Relaxed structures: F-43m ZnS(110) on Fddd Sc2S3(001)

2 cells of ZnS(110) on 1 of Sc2S3(001), with [1-12] along [110]; the film is strained by −2.8% and −3.3% in the plane and +2.6% along its normal. The learned potential PET-MAD placed the film on the substrate, for up to three pairs of terminations. DFT then relaxed up to 6 Å on each side of the interface, with the rest of the substrate held and the rest of the film rigid, and the same atoms of each slab alone.

The interface (44 S, 16 Sc and 20 Zn atoms), relaxed in r2SCAN+rVV10:
80
Lattice="6.3706 0 0 2.0897 6.0181 0 0 0 53.76" pbc="T T F"
S 2.259 1.589 6.975
S 6.2 4.431 6.971
Sc 4.229 3.014 7.236
Sc 3.185 0.003 8.748
Sc 7.413 3.011 8.711
S 5.282 1.504 8.84
S 3.172 4.516 8.841
S 2.132 1.573 10.576
S 6.33 4.447 10.576
Sc 4.229 3.01 10.691
S 5.3 1.571 12.512
Sc 1.045 3.009 12.453
S 3.16 4.447 12.512
Sc 0 0 14.245
S 2.082 1.552 14.298
S 6.379 4.466 14.298
Sc 4.23 3.009 14.351
S 5.363 1.483 16.085
Sc 1.045 3.009 16.143
S 3.097 4.535 16.085
Sc 0 0 17.966
S 2.052 1.526 18.025
S 6.408 4.492 18.025
Sc 3.185 0 19.759
S 5.334 1.457 19.811
S 3.126 4.561 19.811
Sc 1.045 3.009 19.864
S 2.115 1.438 21.598
S 6.345 4.58 21.598
Sc 0 0 21.657
Sc 3.194 0.005 23.463
S 5.297 1.443 23.53
S 3.178 4.571 23.524
S 2.165 1.471 25.3
Sc 4.236 3.027 25.29
S 6.311 4.55 25.3
Sc 2.111 6.011 25.345
Sc 3.205 0.01 27.1
S 5.24 1.481 27.066
S 3.187 4.506 27.091
S 1.986 1.3 29.061
Zn 6.221 2.158 29.055
S 6.128 4.458 29.061
Zn 3.866 5 29.342
S 5.154 1.397 31.01
Zn 2.936 1.973 31.039
Zn 7.07 5.131 31.042
S 2.832 4.271 31.163
S 1.901 1.323 33.008
Zn 6.099 2.068 33.01
S 6.111 4.364 33.007
Zn 3.937 5.059 33.032
S 5.071 1.336 34.961
Zn 2.899 2.056 34.961
S 2.931 4.345 34.961
Zn 7.129 5.065 34.961
S 1.886 1.336 36.91
Zn 6.084 2.056 36.91
S 6.116 4.345 36.91
Zn 3.943 5.065 36.91
S 5.071 1.336 38.859
Zn 2.899 2.056 38.859
S 2.931 4.345 38.859
Zn 7.129 5.065 38.859
S 1.886 1.336 40.808
Zn 6.084 2.056 40.807
S 6.116 4.345 40.808
Zn 3.943 5.065 40.807
Zn 2.913 2.064 42.722
Zn 7.143 5.073 42.722
S 5.092 1.348 42.78
S 2.951 4.357 42.78
S 1.884 1.331 44.661
S 6.114 4.34 44.661
Zn 6.073 2.045 44.796
Zn 3.932 5.053 44.796
Zn 3.21 2.274 46.218
Zn 7.44 5.284 46.218
S 5.168 1.4 46.809
S 3.027 4.409 46.809

The strained slab of F-43m ZnS(110) alone (20 S and 20 Zn atoms), relaxed in r2SCAN+rVV10:
40
Lattice="6.3706 0 0 2.0897 6.0181 0 0 0 32" pbc="T T F"
S 1.989 1.408 7.073
S 6.218 4.417 7.074
Zn 6.402 2.283 7.665
Zn 4.262 5.293 7.666
Zn 2.894 2.052 9.088
Zn 7.124 5.061 9.088
S 5.077 1.339 9.224
S 2.936 4.348 9.223
S 1.913 1.356 11.107
S 6.142 4.365 11.107
Zn 6.105 2.072 11.162
Zn 3.964 5.081 11.162
S 5.077 1.343 13.079
Zn 2.904 2.063 13.079
S 2.936 4.352 13.079
Zn 7.134 5.072 13.079
S 1.891 1.343 15.028
Zn 6.089 2.063 15.027
S 6.121 4.352 15.028
Zn 3.949 5.072 15.027
S 5.077 1.343 16.977
Zn 2.904 2.063 16.976
S 2.936 4.352 16.977
Zn 7.134 5.072 16.976
S 1.891 1.343 18.925
Zn 6.089 2.063 18.925
S 6.121 4.352 18.925
Zn 3.949 5.072 18.925
Zn 2.918 2.071 20.84
Zn 7.148 5.08 20.84
S 5.097 1.354 20.898
S 2.957 4.363 20.898
S 1.889 1.337 22.779
S 6.12 4.346 22.779
Zn 6.078 2.051 22.914
Zn 3.937 5.06 22.914
Zn 3.215 2.281 24.335
Zn 7.445 5.29 24.335
S 5.173 1.407 24.927
S 3.032 4.416 24.927
